Relaxed structures: F-43m GaAs(110) on F-43m TiNiSn(110)

1 cell of GaAs(110) on 1 of TiNiSn(110), with [1-10] along [1-10]; the film is strained by +4.3% and +4.3% in the plane and −1.9% along its normal. The learned potential PET-MAD placed the film on the substrate, for up to three pairs of terminations. DFT then relaxed up to 6 Å on each side of the interface, with the rest of the substrate held and the rest of the film rigid, and the same atoms of each slab alone.

The interface (12 As, 12 Ga, 11 Ni, 11 Sn and 11 Ti atoms), relaxed in r2SCAN+rVV10:
57
Lattice="4.1671 0 0 0 5.8931 0 0 0 60.48" pbc="T T F"
Sn 0.001 2.871 7.871
Ni 2.085 4.353 8.146
Ti 0.001 5.792 8.159
Sn 2.084 0.012 10.134
Ni 0 1.463 10.094
Ti 2.086 2.945 10.063
Ti 0.001 0.003 12.192
Sn 0 2.948 12.17
Ni 2.084 4.418 12.189
Sn 2.084 0 14.255
Ni 0 1.473 14.255
Ti 2.084 2.947 14.255
Ti 0 0 16.338
Sn 0 2.947 16.338
Ni 2.084 4.42 16.338
Sn 2.084 0 18.422
Ni 0 1.473 18.422
Ti 2.084 2.947 18.422
Ti 0 0 20.505
Sn 0 2.947 20.505
Ni 2.084 4.42 20.505
Sn 2.084 0 22.589
Ni 0 1.473 22.589
Ti 2.084 2.947 22.589
Sn 0 2.941 24.676
Ni 2.083 4.416 24.663
Ti 0 5.886 24.66
Sn 2.083 0.019 26.719
Ni 0 1.47 26.765
Ti 2.083 2.957 26.767
Sn 4.167 2.982 28.828
Ni 2.083 4.486 28.782
Ti 4.167 5.891 28.828
As 2.083 5.702 30.774
Ga 4.166 1.421 31.016
Ga 2.083 4.298 32.799
As 4.166 2.879 32.924
Ga 4.166 1.318 34.841
As 2.083 5.786 34.796
As 4.166 2.848 36.777
Ga 2.081 4.287 36.778
Ga 4.165 1.341 38.737
As 2.082 5.794 38.737
As 4.166 2.848 40.697
Ga 2.081 4.287 40.697
Ga 4.165 1.341 42.657
As 2.082 5.794 42.656
As 4.166 2.848 44.616
Ga 2.081 4.287 44.617
Ga 4.165 1.341 46.576
As 2.082 5.794 46.576
As 0.001 2.825 48.546
Ga 2.084 4.277 48.528
As 2.086 5.814 50.5
Ga 0.004 1.349 50.568
Ga 2.082 3.882 51.992
As 0 2.707 52.638

The strained slab of F-43m GaAs(110) alone (12 As and 12 Ga atoms), relaxed in r2SCAN+rVV10:
24
Lattice="4.1671 0 0 0 5.8931 0 0 0 35.84" pbc="T T F"
As 2.079 5.643 6.969
Ga 4.162 0.913 7.623
Ga 2.081 4.279 9.034
As 4.165 2.855 9.094
As 2.081 5.756 11.048
Ga 4.165 1.309 11.068
As 4.164 2.824 13.02
Ga 2.08 4.264 13.02
Ga 4.163 1.317 14.98
As 2.081 5.771 14.979
As 4.164 2.824 16.939
Ga 2.08 4.264 16.939
Ga 4.163 1.317 18.899
As 2.081 5.771 18.899
As 4.164 2.824 20.858
Ga 2.08 4.264 20.859
Ga 4.163 1.317 22.819
As 2.081 5.771 22.818
As 4.167 2.802 24.788
Ga 2.083 4.254 24.77
As 2.085 5.79 26.742
Ga 0.002 1.326 26.81
Ga 2.08 3.859 28.234
As 4.165 2.683 28.88
